Relaxed crystal structures

La2Zn2BN3 (Immm), relaxed in r2SCAN:
{"group": "Immm", "cell": {"a": 3.797, "b": 5.39, "c": 25.583}, "sites": [["La", "4i", 0, 0, 0.1028], ["La", "4j", 0.5, 0, 0.2183], ["Zn", "4g", 0, 0.2818, 0], ["Zn", "4i", 0, 0, 0.4325], ["B", "4i", 0, 0, 0.334], ["N", "4i", 0, 0, 0.2752], ["N", "8l", 0, 0.2334, 0.3636]]}

La2Zn2BN3 (Pmma), relaxed in r2SCAN:
{"group": "Pmma", "cell": {"a": 7.954, "b": 3.497, "c": 9.299}, "sites": [["La", "2a", 0, 0, 0], ["La", "2e", 0.25, 0, 0.3758], ["B", "2f", 0.25, 0.5, 0.139], ["N", "2f", 0.25, 0.5, -0.015], ["N", "4j", 0.4072, 0.5, 0.2238], ["Zn", "4j", 0.5943, 0.5, 0.3538]]}

La2Zn2BN3 (Cmcm), relaxed in r2SCAN:
{"group": "Cmcm", "cell": {"a": 3.545, "b": 85.325, "c": 7.828}, "sites": [["La", "4a", 0, 0, 0], ["La", "4c", 0, 0.0398, 0.25], ["La", "4c", 0.5, 0.0333, 0.75], ["La", "8f", 0.5, 0.0731, 0.0005], ["La", "4c", 0.5, 0.1131, 0.25], ["La", "4c", 0, 0.1062, 0.75], ["La", "8f", 0, 0.147, -0.015], ["La", "4c", 0, 0.1853, 0.25], ["B", "4c", 0.5, 0.0141, 0.25], ["B", "4c", 0, 0.059, 0.75], ["B", "4c", 0, 0.0873, 0.25], ["B", "4c", 0.5, 0.1315, 0.75], ["B", "4c", 0.5, 0.1608, 0.25], ["N", "4c", 0.5, -0.0034, 0.25], ["N", "4c", 0, 0.0765, 0.75], ["N", "4c", 0, 0.0698, 0.25], ["N", "4c", 0.5, 0.1488, 0.75], ["N", "4c", 0.5, 0.144, 0.25], ["N", "8f", 0.5, 0.023, 0.4105], ["N", "8f", 0, 0.0501, 0.5895], ["N", "8f", 0, 0.0961, 0.4102], ["N", "8f", 0.5, 0.1229, 0.5876], ["N", "8f", 0.5, 0.1704, 0.4109], ["Zn", "8f", 0.5, 0.1855, 0.5945], ["Zn", "8f", 0, 0.2137, 0.4996], ["Zn", "4c", 0.5, 0.2172, 0.25], ["Zn", "4c", 0.5, 0.2117, 0.75], ["Zn", "8f", 0.5, 0.2384, 0.4997], ["Zn", "4c", 0, 0.2401, 0.25], ["Zn", "4c", 0, 0.2356, 0.75]]}

La2Zn2BN3 (Immm), relaxed in r2SCAN:
{"group": "Immm", "cell": {"a": 4.025, "b": 5.493, "c": 113.45}, "sites": [["La", "4i", 0, 0, 0.069], ["La", "4j", 0.5, 0, 0.0938], ["La", "4j", 0, 0.5, 0.1066], ["La", "4i", 0.5, 0.5, 0.1318], ["La", "4i", 0, 0, 0.1435], ["La", "4j", 0.5, 0, 0.1687], ["La", "4j", 0, 0.5, 0.1815], ["La", "4i", 0.5, 0.5, 0.2067], ["La", "4i", 0, 0, 0.2184], ["La", "4j", 0.5, 0, 0.2436], ["B", "4i", 0.5, 0.5, 0.0819], ["B", "4i", 0, 0, 0.1185], ["B", "4i", 0.5, 0.5, 0.1568], ["B", "4i", 0, 0, 0.1934], ["B", "4i", 0.5, 0.5, 0.2317], ["N", "4i", 0.5, 0.5, 0.0952], ["N", "4i", 0, 0, 0.1052], ["N", "4i", 0.5, 0.5, 0.1701], ["N", "4i", 0, 0, 0.1801], ["N", "4i", 0.5, 0.5, 0.245], ["N", "8l", 0.5, 0.269, 0.0753], ["N", "8l", 0, 0.2333, 0.125], ["N", "8l", 0.5, 0.2668, 0.1503], ["N", "8l", 0, 0.2332, 0.1999], ["N", "8l", 0.5, 0.2668, 0.2252], ["Zn", "4g", 0, 0.2502, 0], ["Zn", "4j", 0.5, 0, 0.0119], ["Zn", "4i", 0.5, 0.5, 0.0115], ["Zn", "8l", 0, 0.2487, 0.0229], ["Zn", "4j", 0.5, 0, 0.0366], ["Zn", "4i", 0.5, 0.5, 0.0349], ["Zn", "8l", 0, 0.2612, 0.0454], ["Zn", "4i", 0.5, 0.5, 0.0599]]}

La2BN3 (Pmmn), relaxed in r2SCAN:
{"group": "Pmmn", "origin": 2, "cell": {"a": 4.232, "b": 5.707, "c": 8.259}, "sites": [["La", "2a", 0.25, 0.25, 0.045], ["La", "2a", 0.25, 0.25, 0.5965], ["B", "2b", 0.25, 0.75, 0.7295], ["N", "2b", 0.25, 0.75, 0.5527], ["N", "4e", 0.25, 0.5329, 0.8304]]}

La2Zn2BN3 (Immm), relaxed in r2SCAN:
{"group": "Immm", "cell": {"a": 4.135, "b": 5.62, "c": 111.816}, "sites": [["La", "4j", 0, 0.5, 0.0654], ["La", "4j", 0.5, 0, 0.0924], ["La", "4j", 0, 0.5, 0.1071], ["La", "4j", 0.5, 0, 0.134], ["La", "4j", 0, 0.5, 0.1407], ["La", "4j", 0.5, 0, 0.1675], ["La", "4j", 0, 0.5, 0.1823], ["La", "4j", 0.5, 0, 0.2091], ["La", "4j", 0, 0.5, 0.2158], ["La", "4j", 0.5, 0, 0.2426], ["B", "4i", 0.5, 0.5, 0.0823], ["B", "4i", 0, 0, 0.117], ["B", "4i", 0.5, 0.5, 0.1576], ["B", "4i", 0, 0, 0.1921], ["B", "4i", 0.5, 0.5, 0.2327], ["N", "4i", 0.5, 0.5, 0.0955], ["N", "4i", 0, 0, 0.104], ["N", "4i", 0.5, 0.5, 0.1707], ["N", "4i", 0, 0, 0.1791], ["N", "4i", 0.5, 0.5, 0.2458], ["N", "8l", 0.5, 0.2795, 0.0751], ["N", "8l", 0, 0.2193, 0.1245], ["N", "8l", 0.5, 0.2808, 0.1501], ["N", "8l", 0, 0.2192, 0.1996], ["N", "8l", 0.5, 0.2808, 0.2252], ["Zn", "4j", 0.5, 0, 0.064], ["Zn", "4i", 0, 0, 0.0489], ["Zn", "8l", 0.5, 0.25, 0.0424], ["Zn", "4j", 0, 0.5, 0.0361], ["Zn", "4j", 0.5, 0, 0.023], ["Zn", "4i", 0.5, 0.5, 0.0221], ["Zn", "8l", 0, 0.2491, 0.0123], ["Zn", "2b", 0.5, 0, 0], ["Zn", "2c", 0.5, 0.5, 0]]}

La2Zn2BN3 (Pmmn), relaxed in r2SCAN:
{"group": "Pmmn", "origin": 2, "cell": {"a": 3.672, "b": 6.316, "c": 20.604}, "sites": [["La", "2b", 0.25, 0.75, 0.1357], ["La", "2a", 0.25, 0.25, 0.0261], ["La", "2a", 0.25, 0.25, 0.2446], ["La", "2a", 0.75, 0.75, 0.2954], ["B", "4e", 0.75, 0.3928, 0.1335], ["N", "4e", 0.75, 0.5042, 0.0707], ["N", "4e", 0.75, 0.5038, 0.1957], ["N", "4e", 0.25, 0.5131, 0.3374], ["Zn", "2a", 0.25, 0.25, 0.3883], ["Zn", "2b", 0.25, 0.75, 0.412], ["Zn", "4e", 0.75, 0.4575, 0.4566]]}

La2Zn2BN3 (Imm2), relaxed in r2SCAN:
{"group": "Imm2", "cell": {"a": 108.394, "b": 5.571, "c": 4.351}, "sites": [["La", "4c", 0.0695, 0.5, 0], ["La", "4c", 0.0945, 0, 0.5815], ["La", "4c", 0.1031, 0.5, 0.1034], ["La", "4c", 0.1293, 0, 0.6178], ["La", "4c", 0.1438, 0.5, 0.1202], ["La", "4c", 0.1706, 0, 0.6177], ["La", "4c", 0.1781, 0.5, 0.1173], ["La", "4c", 0.205, 0, 0.617], ["La", "4c", 0.2194, 0.5, 0.117], ["La", "4c", 0.2462, 0, 0.617], ["B", "4c", 0.0791, 0, 0.0484], ["B", "4c", 0.1192, 0.5, 0.6026], ["B", "4c", 0.1539, 0, 0.1185], ["B", "4c", 0.1948, 0.5, 0.6173], ["B", "4c", 0.2296, 0, 0.117], ["N", "4c", 0.0688, 0, -0.1535], ["N", "4c", 0.1327, 0.5, 0.6233], ["N", "4c", 0.1405, 0, 0.1222], ["N", "4c", 0.2083, 0.5, 0.6169], ["N", "4c", 0.2161, 0, 0.1169], ["N", "8e", 0.0861, 0.2265, 0.1152], ["N", "8e", 0.1115, 0.2787, 0.5935], ["N", "8e", 0.1617, 0.2207, 0.117], ["N", "8e", 0.1871, 0.2793, 0.6175], ["N", "8e", 0.2373, 0.2207, 0.117], ["Zn", "4c", 0.0519, 0, -0.2663], ["Zn", "4c", 0.0416, 0.5, -0.2271], ["Zn", "8e", 0.0424, 0.242, 0.2705], ["Zn", "4c", 0.0214, 0, 0.4314], ["Zn", "4c", 0.0212, 0.5, 0.4298], ["Zn", "8e", 0.0213, 0.2433, 0.9285], ["Zn", "2a", 0, 0, -0.2271], ["Zn", "2b", 0, 0.5, -0.2287], ["Zn", "4d", 0, 0.2531, 0.2721]]}

La2Zn2BN3 (C2/m), relaxed in r2SCAN:
{"group": "C2/m", "cell": {"a": 109.798, "b": 5.625, "c": 4.2, "beta": 91.67}, "sites": [["La", "4i", 0.0638, 0, 0.5644], ["La", "4i", 0.1055, 0, 0.6453], ["La", "4i", 0.1396, 0, 0.6661], ["La", "4i", 0.1815, 0, 0.6976], ["La", "4i", 0.2155, 0, 0.7236], ["La", "4i", 0.2574, 0, 0.7557], ["La", "4i", 0.2914, 0, 0.7817], ["La", "4i", 0.3333, 0, 0.8137], ["La", "4i", 0.3673, 0, 0.8386], ["La", "4i", 0.4091, 0, 0.869], ["Zn", "4g", 0, 0.2495, 0], ["Zn", "4i", 0.02, 0, 0.0158], ["Zn", "4i", 0.035, 0, 0.528], ["Zn", "4i", 0.438, 0, 0.9594], ["Zn", "4i", 0.4534, 0, 0.4646], ["Zn", "4i", 0.4794, 0, 0.9848], ["Zn", "8j", 0.0134, 0.2553, 0.5103], ["Zn", "8j", 0.0407, 0.2507, 0.0329], ["B", "4i", 0.0807, 0, 0.0801], ["B", "4i", 0.1567, 0, 0.1792], ["B", "4i", 0.2326, 0, 0.2367], ["B", "4i", 0.3085, 0, 0.2947], ["B", "4i", 0.3843, 0, 0.3496], ["N", "4i", 0.0939, 0, 0.1409], ["N", "4i", 0.17, 0, 0.1887], ["N", "4i", 0.2459, 0, 0.2468], ["N", "4i", 0.3218, 0, 0.305], ["N", "4i", 0.3976, 0, 0.3515], ["N", "8j", 0.0734, 0.221, 0.0495], ["N", "8j", 0.1233, 0.2807, 0.6529], ["N", "8j", 0.149, 0.2191, 0.1737], ["N", "8j", 0.1992, 0.2809, 0.7112], ["N", "8j", 0.2249, 0.2191, 0.2308]]}

La2Zn2BN3 (Immm), relaxed in r2SCAN:
{"group": "Immm", "cell": {"a": 3.867, "b": 5.497, "c": 25.54}, "sites": [["La", "4j", 0, 0.5, 0.0919], ["La", "4j", 0.5, 0, 0.2152], ["B", "4i", 0.5, 0.5, 0.1706], ["N", "4i", 0.5, 0.5, 0.228], ["N", "8l", 0.5, 0.2772, 0.1383], ["Zn", "4j", 0.5, 0, 0.0884], ["Zn", "4h", 0.5, 0.2219, 0]]}

La2BN3 (Pmmn), relaxed in r2SCAN:
{"group": "Pmmn", "origin": 2, "cell": {"a": 4.149, "b": 5.532, "c": 8.328}, "sites": [["La", "2a", 0.25, 0.25, 0.0784], ["La", "2b", 0.25, 0.75, 0.5828], ["B", "2a", 0.25, 0.25, 0.7424], ["N", "2a", 0.25, 0.25, 0.5619], ["N", "4e", 0.25, 0.0173, 0.8316]]}

La2Zn2BN3 (Pc), relaxed in r2SCAN:
{"group": "Pc", "cell": {"a": 3.743, "b": 31.826, "c": 5.527, "beta": 132.57}, "sites": [["La", "2a", 0, 0.0403, 0], ["La", "2a", -0.001, 0.3355, 0.0104], ["La", "2a", 0.7119, 0.4572, 0.5116], ["La", "2a", 0.9718, 0.2519, 0.4768], ["Zn", "2a", 0.001, 0.0947, 0.5009], ["Zn", "2a", 0.4979, 0.1492, 0.4981], ["Zn", "2a", 0.4997, 0.1432, 0.9996], ["Zn", "2a", 0.9934, 0.1975, 0.9938], ["B", "2a", 0.0845, 0.3726, 0.5362], ["B", "2a", 0.6736, 0.4201, 0.0354], ["N", "2a", 0.0373, 0.2588, 0.0317], ["N", "2a", 0.1029, 0.4041, 0.3506], ["N", "2a", 0.2846, 0.3886, 0.8504], ["N", "2a", 0.6488, 0.4646, 0.9653], ["N", "2a", 0.9666, 0.328, 0.4659], ["N", "2a", 0.9987, 0.0332, 0.4989]]}

La2BN3 (P21), relaxed in r2SCAN:
{"group": "P2_1", "cell": {"a": 3.754, "b": 4.162, "c": 11.68, "beta": 95.64}, "sites": [["La", "2a", 0.6531, 0.0522, 0.1678], ["La", "2a", 0.217, 0.5828, 0.393], ["B", "2a", 0.0625, 0.5723, 0.0635], ["N", "2a", 0.154, -0.1104, 0.0253], ["N", "2a", 0.1507, 0.4945, 0.1843], ["N", "2a", 0.7139, -0.0306, 0.3883]]}
